Relaxed structures: AgIn2 with Cu on 1 of 8 Ag sites

The cell and atoms relaxed within their starting symmetry. The learned potential PET-MAD chose the sites of any additives.

The crystal (Ag7CuIn16), relaxed in r2SCAN:
{"group": "I422", "cell": {"a": 9.721, "c": 11.187}, "sites": [["Ag", "2a", 0, 0, 0], ["Ag", "4c", 0, 0.5, 0], ["Ag", "4d", 0, 0.5, 0.25], ["Ag", "4e", 0, 0, 0.2547], ["Cu", "2b", 0, 0, 0.5], ["In", "16k", 0.0931, 0.2447, 0.6197], ["In", "16k", 0.0952, 0.249, 0.1268]]}
